Relaxed point defects in SrGeO3 (Pm-3m)

Each is one defect in a periodic cell, named by the atoms that it adds and removes. Nearby atoms may have rearranged, and its site needn't be the most stable one. Unless it was free, the lattice is the bulk crystal's, which may come from another functional.

Fe in place of one Ge atom (FeGe15O48Sr16, atomic moments summing to 3.9 μB), loosely relaxed in r2SCAN:
80
Lattice="7.6058 7.6058 0 7.6058 0 -7.6058 0 7.6058 -7.6058" pbc="T T T"
O 9.559 11.362 -13.365
O 9.459 7.653 -13.258
Fe 9.511 9.507 -13.312
Ge 13.312 13.311 -13.31
O 13.323 11.425 -13.243
O 11.398 13.304 -13.241
Sr 7.607 3.811 -11.395
O 9.441 5.674 -11.421
O 5.779 5.776 -11.41
Sr 7.606 7.622 -11.415
Sr 11.409 7.621 -11.413
O 9.575 9.565 -11.366
Sr 7.603 11.394 -11.404
Sr 11.416 11.392 -11.416
O 9.438 13.222 -11.417
Sr 11.415 15.204 -11.414
O 7.605 9.477 -9.58
O 13.337 11.411 -9.578
O 11.413 13.281 -9.578
O 9.49 3.816 -9.47
Ge 5.708 5.702 -9.509
Ge 9.511 5.705 -9.508
O 9.535 7.594 -9.548
Ge 5.709 9.508 -9.508
Ge 9.507 9.51 -9.495
Ge 13.315 9.507 -9.508
Ge 9.511 13.31 -9.509
O 7.61 5.728 -9.441
O 5.677 7.601 -9.442
O 13.285 7.602 -9.438
O 3.81 9.532 -9.439
O 11.411 9.53 -9.437
O 9.483 11.421 -9.427
O 7.61 13.343 -9.435
Sr 7.608 0.022 -7.602
O 5.761 1.968 -7.618
Sr 3.813 3.805 -7.612
Sr 7.612 3.782 -7.617
O 5.642 5.638 -7.608
O 9.578 5.734 -7.595
O 1.977 5.79 -7.6
Sr 3.811 7.622 -7.598
Sr 7.611 7.601 -7.614
Sr 11.41 7.599 -7.607
O 9.434 9.445 -7.604
O 5.798 9.571 -7.616
Sr 3.812 11.392 -7.601
Sr 7.605 11.411 -7.62
O 5.638 13.24 -7.606
O 7.621 5.629 -5.773
O 5.778 7.587 -5.774
O 13.309 7.59 -5.773
O 3.883 9.489 -5.766
O 11.408 9.477 -5.78
O 9.543 11.41 -5.768
O 7.623 13.311 -5.778
Ge 5.687 1.906 -5.704
Ge 1.911 5.693 -5.708
Ge 5.707 5.705 -5.705
Ge 9.506 5.717 -5.702
Ge 5.729 9.502 -5.707
Ge 9.512 9.506 -5.706
O 7.533 1.924 -5.642
O 5.644 3.822 -5.64
O 3.795 5.776 -5.638
O 9.472 7.604 -5.642
O 7.614 9.542 -5.628
O 5.616 1.837 -3.795
O 1.981 1.966 -3.807
Sr 3.81 3.813 -3.798
O 5.775 5.772 -3.803
Sr 7.605 7.601 -3.799
O 5.654 9.438 -3.793
O 5.733 3.807 -1.969
O 3.806 5.685 -1.967
O 9.544 7.594 -1.986
O 7.61 9.479 -1.976
Ge 1.905 1.9 -1.916
Ge 5.71 5.703 -1.903
O 1.843 1.843 -0.046

Fe in place of one Ge atom (FeGe15O48Sr16, charge +2, atomic moments summing to 2 μB), loosely relaxed in r2SCAN:
80
Lattice="7.6058 7.6058 0 7.6058 0 -7.6058 0 7.6058 -7.6058" pbc="T T T"
O 9.51 9.499 -15.185
O 9.49 7.623 -13.31
O 7.626 9.49 -13.31
Fe 9.507 9.505 -13.311
O 11.388 9.519 -13.312
O 9.525 11.385 -13.312
Ge 13.31 13.308 -13.31
Sr 7.616 7.612 -11.412
Sr 11.401 7.608 -11.408
O 9.504 9.509 -11.437
Sr 7.613 11.401 -11.409
Sr 11.397 11.398 -11.41
O 13.31 13.309 -11.413
O 7.609 1.899 -9.499
O 9.505 3.795 -9.496
Ge 5.704 5.703 -9.508
O 7.607 5.703 -9.507
Ge 9.507 5.702 -9.508
O 5.704 7.606 -9.507
O 9.507 7.608 -9.519
O 13.309 7.606 -9.506
O 3.798 9.505 -9.501
Ge 5.704 9.506 -9.508
O 7.61 9.505 -9.515
Ge 9.507 9.504 -9.476
O 11.404 9.505 -9.517
Ge 13.309 9.506 -9.508
O 9.506 11.401 -9.512
O 13.31 11.406 -9.509
O 7.607 13.308 -9.507
Ge 9.507 13.308 -9.508
O 11.407 13.308 -9.509
O 5.707 1.901 -7.601
Sr 7.612 3.796 -7.607
O 1.902 5.708 -7.602
O 5.704 5.701 -7.604
O 9.507 5.701 -7.601
Sr 0.01 7.612 -7.604
Sr 3.794 7.608 -7.607
Sr 7.611 7.608 -7.609
Sr 11.404 7.605 -7.61
O 5.699 9.505 -7.601
O 9.508 9.501 -7.599
Sr 7.609 11.405 -7.609
Sr 11.402 11.404 -7.61
O 5.703 13.307 -7.603
O 5.708 0.003 -5.707
Ge 5.671 1.903 -5.705
O 5.712 3.796 -5.704
O 0.004 5.703 -5.706
Ge 1.905 5.67 -5.705
O 3.799 5.713 -5.705
Ge 5.704 5.702 -5.705
O 7.609 5.69 -5.705
Ge 9.502 5.735 -5.705
O 11.403 5.701 -5.704
O 5.696 7.608 -5.706
O 9.503 7.611 -5.701
Ge 5.736 9.501 -5.705
O 7.612 9.506 -5.706
Ge 9.507 9.505 -5.705
O 11.401 9.503 -5.704
O 5.698 11.401 -5.703
O 9.51 11.399 -5.709
O 5.709 1.899 -3.809
Sr 0.004 3.8 -3.801
Sr 3.796 3.797 -3.8
O 1.901 5.703 -3.808
O 5.704 5.703 -3.806
O 9.506 5.696 -3.809
Sr 7.611 7.607 -3.802
Sr 11.404 7.605 -3.799
O 5.7 9.503 -3.808
O 9.505 9.509 -3.81
O 1.901 0.003 -1.898
Ge 1.9 1.9 -1.933
O 5.704 3.8 -1.903
O 3.801 5.702 -1.902
Ge 5.704 5.703 -1.901
Sr 3.791 3.792 0.001

Fe in place of one Ge atom (FeGe15O48Sr16, charge -4, atomic moments summing to 3.9 μB), loosely relaxed in r2SCAN:
80
Lattice="7.6058 7.6058 0 7.6058 0 -7.6058 0 7.6058 -7.6058" pbc="T T T"
Sr 7.642 7.635 -15.189
Sr 11.377 11.377 -15.181
Fe 9.506 9.505 -13.311
Ge 13.309 13.307 -13.31
Sr 3.806 7.598 -11.402
Sr 7.641 7.637 -11.433
Sr 11.359 7.646 -11.446
O 5.696 9.495 -11.399
Sr 7.646 11.363 -11.446
Sr 11.379 11.377 -11.441
Sr 15.202 11.408 -11.402
O 9.512 13.316 -11.399
O 13.305 13.316 -11.411
O 9.497 9.517 -11.292
O 3.804 5.697 -9.501
Ge 5.704 5.702 -9.506
O 7.603 5.705 -9.514
Ge 9.507 5.704 -9.507
O 5.698 7.603 -9.5
O 9.511 7.593 -9.49
O 13.305 7.602 -9.502
Ge 5.705 9.505 -9.508
O 7.593 9.502 -9.465
Ge 9.505 9.505 -9.494
O 11.419 9.511 -9.489
Ge 13.31 9.505 -9.508
O 9.504 11.419 -9.468
O 13.313 11.408 -9.512
Ge 9.507 13.309 -9.508
Sr 3.814 3.809 -7.604
Sr 7.65 3.755 -7.568
O 5.711 5.697 -7.609
O 9.501 5.735 -7.616
Sr 3.754 7.643 -7.571
Sr 7.6 7.596 -7.611
Sr 11.409 7.599 -7.615
O 5.709 9.51 -7.616
O 9.518 9.497 -7.604
O 13.278 9.507 -7.615
Sr 7.598 11.409 -7.611
O 5.71 13.304 -7.604
O 9.499 13.296 -7.617
O 3.806 1.892 -5.694
Ge 5.7 1.897 -5.705
O 7.511 1.887 -5.719
O 5.682 3.805 -5.698
O 9.526 3.904 -5.717
Ge 1.898 5.694 -5.705
O 3.807 5.686 -5.711
Ge 5.703 5.701 -5.705
O 7.6 5.72 -5.698
Ge 9.511 5.71 -5.706
O 11.423 5.738 -5.71
O 1.879 7.5 -5.691
O 5.726 7.599 -5.713
O 9.5 7.602 -5.694
O 13.295 7.589 -5.711
O 3.896 9.514 -5.692
Ge 5.707 9.509 -5.704
O 7.601 9.508 -5.716
Ge 9.507 9.505 -5.705
O 5.721 11.421 -5.7
O 9.511 11.408 -5.715
O 7.59 13.276 -5.7
Sr 3.814 3.81 -3.806
O 1.904 5.665 -3.794
O 5.699 5.711 -3.801
Sr 7.597 7.598 -3.799
O 5.733 9.498 -3.795
O 9.497 9.518 -3.806
Ge 1.901 1.898 -1.916
O 3.814 1.906 -1.944
O 1.898 3.812 -1.919
O 5.708 3.802 -1.91
O 3.805 5.697 -1.897
Ge 5.703 5.703 -1.904
O 7.604 5.703 -1.909
O 9.511 7.592 -1.945
O 7.594 9.502 -1.921
O 1.913 1.888 -0.117

Fe in place of one Ge atom (FeGe15O48Sr16, charge -1, atomic moments summing to 4.9 μB), relaxed in r2SCAN:
80
Lattice="7.6058 7.6058 0 7.6058 0 -7.6058 0 7.6058 -7.6058" pbc="T T T"
Sr 7.624 7.62 -15.192
Sr 11.392 11.388 -15.196
Fe 9.511 9.508 -13.311
Ge 13.315 13.31 -13.312
O 9.484 7.536 -13.245
O 13.296 11.421 -13.221
O 11.421 13.354 -13.225
Sr 7.604 3.807 -11.408
O 5.797 5.798 -11.406
Sr 3.81 7.602 -11.402
Sr 7.63 7.625 -11.429
Sr 11.395 7.622 -11.421
O 5.615 9.423 -11.402
Sr 7.628 11.39 -11.428
Sr 11.395 11.389 -11.429
O 9.577 9.575 -11.338
O 9.539 7.592 -9.58
O 7.599 9.47 -9.576
O 13.342 11.412 -9.597
O 11.417 13.273 -9.599
Ge 5.707 5.705 -9.51
Ge 9.511 5.704 -9.508
Ge 5.708 9.507 -9.508
Ge 9.513 9.508 -9.503
Ge 13.313 9.507 -9.508
Ge 9.511 13.31 -9.508
O 9.479 3.816 -9.437
O 7.603 5.732 -9.425
O 5.668 7.603 -9.419
O 13.288 7.602 -9.421
O 3.818 9.545 -9.439
O 11.42 9.536 -9.409
O 9.476 11.417 -9.412
O 7.605 13.346 -9.419
O 5.782 1.989 -7.62
Sr 3.809 3.807 -7.608
Sr 7.629 3.79 -7.59
O 5.625 5.621 -7.613
O 1.993 5.776 -7.619
O 9.592 5.799 -7.615
Sr 3.79 7.627 -7.594
Sr 7.605 7.6 -7.612
Sr 11.421 7.603 -7.615
O 9.426 9.422 -7.604
O 5.803 9.593 -7.615
Sr 7.607 11.417 -7.609
O 5.617 13.216 -7.611
O 9.541 3.873 -5.772
O 7.599 5.685 -5.788
O 5.747 7.596 -5.789
O 13.329 7.594 -5.796
O 3.876 9.487 -5.773
O 11.412 9.477 -5.792
O 9.544 11.406 -5.792
O 7.602 13.268 -5.791
Ge 5.703 1.901 -5.705
Ge 1.904 5.699 -5.705
Ge 5.709 5.704 -5.706
Ge 9.511 5.709 -5.706
Ge 5.712 9.508 -5.706
Ge 9.51 9.508 -5.705
O 7.539 1.921 -5.638
O 5.666 3.812 -5.622
O 3.817 5.724 -5.622
O 9.48 7.609 -5.621
O 7.609 9.536 -5.62
O 1.988 1.985 -3.807
Sr 3.81 3.805 -3.797
O 1.825 5.61 -3.796
O 9.424 5.634 -3.792
O 5.789 5.785 -3.799
Sr 7.606 7.6 -3.804
O 5.635 9.421 -3.791
O 5.749 3.806 -1.993
O 3.813 5.675 -1.986
O 9.543 7.597 -2
O 7.603 9.479 -2.001
Ge 1.906 1.901 -1.908
Ge 5.709 5.704 -1.901
O 1.836 1.833 -0.073

Fe in place of one Ge atom (FeGe15O48Sr16, charge +1, atomic moments summing to 2.9 μB), loosely relaxed in r2SCAN:
80
Lattice="7.6058 7.6058 0 7.6058 0 -7.6058 0 7.6058 -7.6058" pbc="T T T"
O 9.447 9.44 -15.185
Fe 9.511 9.508 -13.311
Ge 13.315 13.31 -13.312
O 9.471 7.629 -13.247
O 7.637 9.513 -13.242
O 13.285 11.404 -13.246
O 11.407 13.328 -13.248
Sr 7.608 3.809 -11.407
O 5.768 5.767 -11.412
Sr 3.813 7.604 -11.4
Sr 7.609 7.605 -11.415
Sr 11.41 7.609 -11.408
O 5.657 9.441 -11.416
O 9.575 9.574 -11.437
Sr 7.612 11.405 -11.412
Sr 11.408 11.404 -11.413
O 9.534 7.609 -9.581
O 7.615 9.482 -9.575
O 13.339 11.405 -9.575
O 11.41 13.284 -9.573
Ge 5.707 5.704 -9.507
Ge 9.511 5.704 -9.509
Ge 5.708 9.507 -9.508
Ge 9.511 9.504 -9.477
O 11.406 9.532 -9.453
Ge 13.314 9.507 -9.509
O 9.484 11.403 -9.458
Ge 9.511 13.31 -9.508
O 9.484 3.8 -9.436
O 7.61 5.727 -9.447
O 5.683 7.609 -9.444
O 13.29 7.609 -9.443
O 3.802 9.534 -9.44
O 7.611 13.333 -9.445
O 5.78 1.966 -7.603
Sr 3.812 3.808 -7.614
Sr 7.613 3.802 -7.603
O 5.646 5.639 -7.604
O 1.969 5.771 -7.604
O 9.573 5.759 -7.603
Sr 0.007 7.608 -7.604
Sr 3.806 7.61 -7.61
Sr 7.6 7.598 -7.609
Sr 11.417 7.598 -7.617
O 9.442 9.439 -7.602
O 5.76 9.573 -7.601
Sr 3.806 11.409 -7.602
Sr 7.604 11.413 -7.61
O 5.646 13.245 -7.604
O 9.552 3.78 -5.77
O 7.614 5.673 -5.768
O 5.715 7.61 -5.772
O 13.34 7.61 -5.771
O 3.779 9.5 -5.775
O 11.409 9.484 -5.775
O 9.537 11.403 -5.775
O 7.615 13.294 -5.767
Ge 5.678 1.904 -5.708
Ge 1.909 5.673 -5.708
Ge 5.709 5.704 -5.706
Ge 9.507 5.735 -5.704
Ge 5.738 9.505 -5.703
Ge 9.511 9.508 -5.705
O 5.699 3.798 -5.639
O 3.803 5.737 -5.641
O 9.487 7.611 -5.638
O 7.613 9.527 -5.637
O 1.973 1.969 -3.809
Sr 3.814 3.809 -3.801
O 9.447 5.64 -3.808
O 1.843 5.651 -3.809
O 5.769 5.767 -3.807
Sr 7.603 7.601 -3.796
O 5.637 9.443 -3.809
O 5.734 3.8 -1.968
O 3.805 5.679 -1.964
O 9.535 7.611 -1.953
O 7.616 9.484 -1.957
Ge 1.907 1.904 -1.934
Ge 5.708 5.706 -1.903

Cr in place of one Ge atom (CrGe15O48Sr16, atomic moments summing to 1.8 μB), loosely relaxed in r2SCAN:
80
Lattice="7.6058 7.6058 0 7.6058 0 -7.6058 0 7.6058 -7.6058" pbc="T T T"
Sr 7.606 7.601 -15.201
Sr 11.41 11.41 -15.202
Cr 9.507 9.505 -13.311
O 13.311 11.409 -13.307
Ge 13.309 13.308 -13.311
O 5.703 5.705 -11.407
Sr 7.603 7.599 -11.42
O 5.707 9.502 -11.408
O 9.503 9.509 -11.404
Sr 11.406 11.408 -11.42
O 9.508 13.309 -11.406
Sr 11.409 15.208 -11.408
O 5.709 3.801 -9.509
O 9.505 3.8 -9.496
Ge 5.703 5.702 -9.507
O 7.605 5.705 -9.507
Ge 9.507 5.702 -9.508
O 5.7 7.605 -9.503
O 9.508 7.604 -9.52
O 13.305 7.604 -9.507
Ge 5.704 9.506 -9.508
O 7.607 9.5 -9.511
Ge 9.507 9.505 -9.501
O 11.407 9.509 -9.516
Ge 13.309 9.505 -9.508
O 9.504 11.406 -9.508
Ge 9.507 13.308 -9.508
O 11.408 13.306 -9.505
Sr 7.605 3.802 -7.599
O 5.705 5.699 -7.607
O 9.506 5.711 -7.609
Sr 3.8 7.602 -7.598
Sr 7.603 7.603 -7.606
Sr 11.412 7.603 -7.607
O 1.904 9.5 -7.613
O 5.703 9.509 -7.607
O 9.508 9.498 -7.605
O 13.306 9.507 -7.608
Sr 7.604 11.408 -7.608
Sr 11.409 11.407 -7.61
O 5.703 13.304 -7.608
O 9.505 13.307 -7.609
Ge 5.696 1.899 -5.705
O 7.587 1.884 -5.708
O 5.703 3.801 -5.702
O 9.527 3.828 -5.706
Ge 1.901 5.694 -5.705
O 3.804 5.702 -5.706
Ge 5.704 5.703 -5.705
O 7.604 5.701 -5.704
Ge 9.506 5.71 -5.704
O 11.411 5.717 -5.706
O 1.881 7.574 -5.703
O 5.706 7.604 -5.709
O 9.5 7.607 -5.7
O 13.307 7.602 -5.707
O 3.822 9.519 -5.704
Ge 5.712 9.505 -5.705
O 7.608 9.509 -5.706
Ge 9.507 9.505 -5.705
O 11.406 9.503 -5.701
O 9.513 11.403 -5.712
O 7.602 13.293 -5.704
O 1.899 1.906 -3.805
Sr 3.803 3.801 -3.802
Sr 7.607 3.803 -3.81
O 1.901 5.693 -3.801
O 5.702 5.705 -3.803
Sr 3.803 7.603 -3.812
Sr 7.604 7.603 -3.802
O 5.706 9.503 -3.802
Sr 7.603 11.407 -3.803
O 1.903 -0.001 -1.902
O 0 1.895 -1.894
Ge 1.901 1.9 -1.909
O 3.802 1.903 -1.898
O 5.707 3.8 -1.907
O 3.802 5.7 -1.903
Ge 5.704 5.703 -1.902
O 7.605 5.704 -1.905

Cr in place of one Ge atom (CrGe15O48Sr16, charge -1, atomic moments summing to 2.7 μB), loosely relaxed in r2SCAN:
80
Lattice="7.6058 7.6058 0 7.6058 0 -7.6058 0 7.6058 -7.6058" pbc="T T T"
Sr 7.62 7.62 -15.193
Sr 11.39 11.389 -15.196
Cr 9.507 9.505 -13.311
O 13.315 11.415 -13.301
Ge 13.31 13.309 -13.311
Sr 7.603 3.804 -11.405
O 5.701 5.711 -11.406
Sr 3.807 7.601 -11.405
Sr 7.622 7.621 -11.43
Sr 11.39 7.623 -11.427
O 5.696 9.496 -11.402
Sr 7.626 11.388 -11.426
Sr 11.389 11.388 -11.425
O 9.51 13.311 -11.402
O 9.503 9.513 -11.341
O 5.715 3.803 -9.517
O 9.496 3.809 -9.51
Ge 5.704 5.703 -9.508
O 7.603 5.713 -9.51
Ge 9.507 5.702 -9.508
O 5.693 7.602 -9.497
O 9.516 7.596 -9.505
O 13.3 7.602 -9.499
Ge 5.703 9.505 -9.508
O 7.598 9.494 -9.492
Ge 9.507 9.505 -9.503
O 11.415 9.514 -9.499
Ge 13.309 9.505 -9.508
O 9.497 11.414 -9.485
Ge 9.507 13.308 -9.508
O 11.411 13.299 -9.504
Sr 7.626 3.781 -7.588
O 5.707 5.691 -7.608
O 9.504 5.724 -7.613
Sr 3.784 7.624 -7.588
Sr 7.6 7.6 -7.609
Sr 11.414 7.6 -7.611
O 5.713 9.517 -7.614
O 9.509 9.493 -7.602
O 13.295 9.515 -7.613
Sr 7.603 11.41 -7.611
Sr 11.41 11.409 -7.613
O 5.706 13.297 -7.609
O 9.504 13.307 -7.614
Ge 5.699 1.899 -5.705
O 7.537 1.898 -5.707
O 5.686 3.807 -5.695
O 9.522 3.868 -5.711
Ge 1.901 5.698 -5.705
O 3.809 5.698 -5.708
Ge 5.704 5.703 -5.705
O 7.599 5.703 -5.701
Ge 9.506 5.707 -5.705
O 11.415 5.725 -5.707
O 1.887 7.536 -5.698
O 5.722 7.597 -5.715
O 9.497 7.608 -5.695
O 13.303 7.595 -5.714
O 3.871 9.507 -5.704
Ge 5.709 9.505 -5.705
O 7.608 9.514 -5.708
Ge 9.507 9.505 -5.705
O 11.405 9.497 -5.701
O 9.517 11.403 -5.716
O 7.598 13.284 -5.702
Sr 3.803 3.802 -3.797
O 1.903 5.681 -3.797
O 5.699 5.711 -3.802
Sr 7.601 7.6 -3.8
O 5.718 9.497 -3.797
O 9.503 9.515 -3.808
Ge 1.901 1.9 -1.907
O 3.809 1.909 -1.918
O 5.715 3.803 -1.914
O 3.805 5.693 -1.9
Ge 5.704 5.703 -1.902
O 7.602 5.712 -1.906
O 9.515 7.596 -1.924
O 7.598 9.495 -1.911
O 1.904 1.889 -0.069

Cr in place of one Ge atom (CrGe15O48Sr16, charge +1, atomic moments summing to 0.9 μB), loosely relaxed in r2SCAN:
80
Lattice="7.6058 7.6058 0 7.6058 0 -7.6058 0 7.6058 -7.6058" pbc="T T T"
O 9.51 9.499 -15.14
O 9.494 7.604 -13.307
O 7.604 9.5 -13.311
Cr 9.508 9.507 -13.313
O 11.41 9.516 -13.313
O 9.521 11.407 -13.315
O 13.308 11.41 -13.304
Ge 13.311 13.311 -13.312
O 9.504 9.516 -11.485
Sr 7.605 3.808 -11.413
O 5.704 5.712 -11.408
Sr 3.808 7.604 -11.41
Sr 7.59 7.589 -11.414
Sr 11.425 11.427 -11.413
O 9.512 7.62 -9.554
O 7.62 1.898 -9.472
O 9.503 3.79 -9.464
Ge 5.705 5.705 -9.508
O 7.61 5.709 -9.507
Ge 9.507 5.705 -9.509
O 1.906 7.62 -9.481
O 5.701 7.61 -9.499
O 13.306 7.61 -9.502
O 3.79 9.512 -9.474
Ge 5.705 9.507 -9.509
O 7.62 9.504 -9.544
Ge 9.508 9.507 -9.478
O 11.396 9.514 -9.547
Ge 13.311 9.507 -9.509
O 9.504 11.396 -9.538
O 13.316 11.406 -9.516
Ge 9.507 13.31 -9.508
O 11.406 13.307 -9.507
Sr 3.803 3.806 -7.606
Sr 7.59 3.821 -7.607
Sr 11.424 3.82 -7.605
O 5.703 5.697 -7.608
O 9.51 5.722 -7.607
Sr 3.818 7.59 -7.607
Sr 7.602 7.603 -7.608
Sr 11.413 7.604 -7.607
O 5.712 9.518 -7.608
O 9.509 9.496 -7.605
O 13.302 9.516 -7.608
Sr 7.607 11.413 -7.606
O 5.705 13.302 -7.61
O 9.507 13.309 -7.608
Sr 7.592 15.195 -7.604
Ge 5.684 1.903 -5.706
O 5.707 3.803 -5.698
Ge 1.902 5.682 -5.706
O 3.801 5.713 -5.706
Ge 5.704 5.705 -5.706
O 7.609 5.697 -5.706
Ge 9.507 5.725 -5.706
O 11.408 5.709 -5.706
O 5.703 7.609 -5.714
O 9.503 7.611 -5.697
O 13.311 7.607 -5.714
Ge 5.726 9.508 -5.706
O 7.612 9.508 -5.707
Ge 9.507 9.507 -5.707
O 11.403 9.505 -5.706
O 9.512 11.4 -5.716
O 7.606 13.307 -5.706
O 1.9 1.91 -3.809
O 5.697 1.894 -3.804
Sr 3.804 3.806 -3.807
Sr 7.591 3.82 -3.806
O 1.9 5.688 -3.805
O 5.705 5.712 -3.804
O 9.509 5.708 -3.804
Sr 3.819 7.59 -3.806
Sr 7.603 7.603 -3.803
O 5.714 9.502 -3.804
Ge 1.902 1.902 -1.935
O 5.708 3.8 -1.912
O 3.8 5.7 -1.906
Ge 5.705 5.705 -1.904
O 7.609 5.708 -1.905

Cr in place of one Ge atom (CrGe34O105Sr35, charge +2), relaxed in r2SCAN:
175
Lattice="0 -7.6058 -11.4087 7.6058 -11.4087 0 -11.4087 0 7.6058" pbc="T T T"
O 3.789 -17.118 -9.5
Ge 5.659 -17.116 -9.505
O 5.736 -15.23 -9.506
Ge 1.9 -13.324 -9.504
O 3.807 -13.329 -9.503
O 1.909 -11.421 -9.502
O 0.015 -9.479 -9.504
Ge 1.904 -9.549 -9.505
O -1.872 -7.594 -9.505
O 1.883 -17.117 -7.601
O 5.732 -17.115 -7.617
Sr 0 -15.209 -7.615
Sr 3.794 -15.21 -7.6
O 1.901 -13.315 -7.604
Sr -0.005 -11.418 -7.601
Sr 3.809 -11.417 -7.601
O -1.897 -9.506 -7.605
O 1.905 -9.476 -7.617
Sr -3.812 -7.611 -7.6
Sr -0.021 -7.629 -7.582
Ge -1.904 -17.116 -5.748
O -0.018 -17.114 -5.673
Ge 1.9 -17.113 -5.708
O -1.906 -15.228 -5.676
O 1.896 -15.216 -5.7
O 5.709 -15.215 -5.71
O -3.804 -13.314 -5.704
Ge -1.904 -13.31 -5.707
O -0.005 -13.314 -5.701
Ge 1.902 -13.309 -5.708
O 3.803 -13.314 -5.704
Ge 5.702 -13.309 -5.703
O -5.704 -11.409 -5.701
O -1.902 -11.412 -5.692
O 1.901 -11.406 -5.715
Ge -5.703 -9.509 -5.706
O -3.803 -9.504 -5.705
Ge -1.903 -9.508 -5.701
O 0.004 -9.503 -5.707
Ge 1.904 -9.507 -5.701
O -5.709 -7.603 -5.699
O -1.897 -7.601 -5.709
O 1.905 -7.59 -5.732
O -3.803 -5.704 -5.705
Ge -1.9 -5.704 -5.701
O 0.018 -5.704 -5.737
Sr -3.828 -15.191 -3.826
Sr 0.021 -15.19 -3.827
Sr 3.811 -15.207 -3.809
O -5.699 -13.316 -3.798
O -1.905 -13.343 -3.79
O 1.896 -13.312 -3.804
O 5.708 -13.31 -3.803
Sr -7.6 -11.416 -3.804
Sr -3.81 -11.4 -3.809
Sr 0.005 -11.399 -3.809
Sr 3.802 -11.408 -3.802
O -9.506 -9.475 -3.786
O -5.71 -9.503 -3.8
O -1.902 -9.501 -3.805
O 1.907 -9.496 -3.806
Sr -7.584 -7.627 -3.825
Sr -3.795 -7.607 -3.809
Sr -0.001 -7.608 -3.794
O -5.731 -5.703 -3.793
O -1.883 -5.7 -3.808
O 1.906 -5.697 -3.789
Sr -0.002 -3.797 -3.794
O -1.903 -17.116 -3.74
O -3.739 -17.117 -1.899
O -1.902 -15.278 -1.904
O 1.871 -15.223 -1.904
Ge -5.707 -13.311 -1.901
O -3.791 -13.34 -1.902
Ge -1.904 -13.264 -1.904
O -0.017 -13.339 -1.905
Ge 1.901 -13.308 -1.904
O 3.799 -13.321 -1.901
Ge 5.703 -13.314 -1.903
O -5.704 -11.409 -1.901
O -1.909 -11.395 -1.906
O 1.889 -11.412 -1.907
O 5.705 -11.409 -1.898
O -7.616 -9.48 -1.901
Ge -5.702 -9.506 -1.902
O -3.808 -9.489 -1.906
Ge -1.901 -9.492 -1.904
O -0.001 -9.506 -1.906
Ge 1.898 -9.505 -1.899
O 3.805 -9.514 -1.89
O -5.735 -7.588 -1.903
O -1.899 -7.597 -1.906
O 1.906 -7.605 -1.9
O -9.506 -7.545 -1.9
Cr -9.508 -5.703 -1.901
O -7.666 -5.703 -1.904
Ge -5.663 -5.702 -1.904
O -3.79 -5.699 -1.909
Ge -1.888 -5.701 -1.901
O 0.008 -5.7 -1.898
Ge 1.904 -5.705 -1.887
O -1.896 -3.801 -1.902
O 0.005 -1.896 -1.896
O -9.505 -5.704 -0.064
Sr -3.826 -15.189 0.023
O -5.699 -13.315 -0.003
O -1.902 -13.344 -0.019
O 1.896 -13.313 -0.005
Sr -3.809 -11.4 0.002
Sr 0.002 -11.4 0.001
Sr 3.793 -11.414 -0.005
O -5.71 -9.502 -0.005
O -1.905 -9.504 -0.008
O 1.9 -9.512 0.001
O 5.732 -9.51 0.016
Sr -7.582 -7.626 0.022
Sr -3.795 -7.605 0.002
Sr 0 -7.605 0
Sr 3.793 -7.606 -0.002
O -5.731 -5.701 -0.015
O -1.9 -5.699 -0.001
O 1.905 -5.707 0.008
Sr -7.583 -3.779 0.021
Sr -3.794 -3.798 0.005
Sr -0.003 -3.811 0
O -1.897 -1.898 0.004
Sr -0.022 -0.024 -0.021
O -3.8 -13.315 1.897
Ge -1.902 -13.308 1.901
O -0.005 -13.315 1.896
O -5.705 -11.409 1.898
O -1.906 -11.414 1.882
O 1.895 -11.411 1.901
O -7.605 -9.503 1.901
Ge -5.701 -9.508 1.902
O -3.805 -9.507 1.895
Ge -1.905 -9.506 1.887
O -0.008 -9.511 1.898
Ge 1.886 -9.51 1.901
O -5.708 -7.601 1.897
O -1.906 -7.606 1.9
O 1.897 -7.614 1.905
Ge -9.505 -5.702 1.945
O -7.618 -5.7 1.869
Ge -5.702 -5.702 1.901
O -3.806 -5.698 1.891
Ge -1.899 -5.707 1.899
O 0 -5.705 1.906
O -9.507 -3.814 1.874
O -5.706 -3.802 1.898
O -1.891 -3.8 1.907
Ge -5.704 -1.898 1.903
O -3.8 -1.89 1.901
Ge -1.902 -1.904 1.904
Sr -3.808 -11.415 3.795
Sr 0.001 -11.415 3.795
O -5.692 -9.507 3.806
O -1.907 -9.514 3.789
Sr -7.601 -7.611 3.812
Sr -3.808 -7.6 3.793
O -5.717 -5.704 3.799
O -1.907 -5.715 3.806
Sr -7.601 -3.796 3.811
Sr -3.803 -3.803 3.802
O -9.508 -1.902 3.803
O -5.708 -1.902 3.803
O -1.902 -11.398 5.73
Ge -5.707 -9.51 5.704
O -3.791 -9.511 5.737
O -5.701 -7.61 5.709
O -7.604 -5.704 5.711
Ge -5.708 -5.703 5.704
O -9.503 -3.798 5.723
Ge -9.507 -1.904 5.705
O -7.609 -1.897 5.708
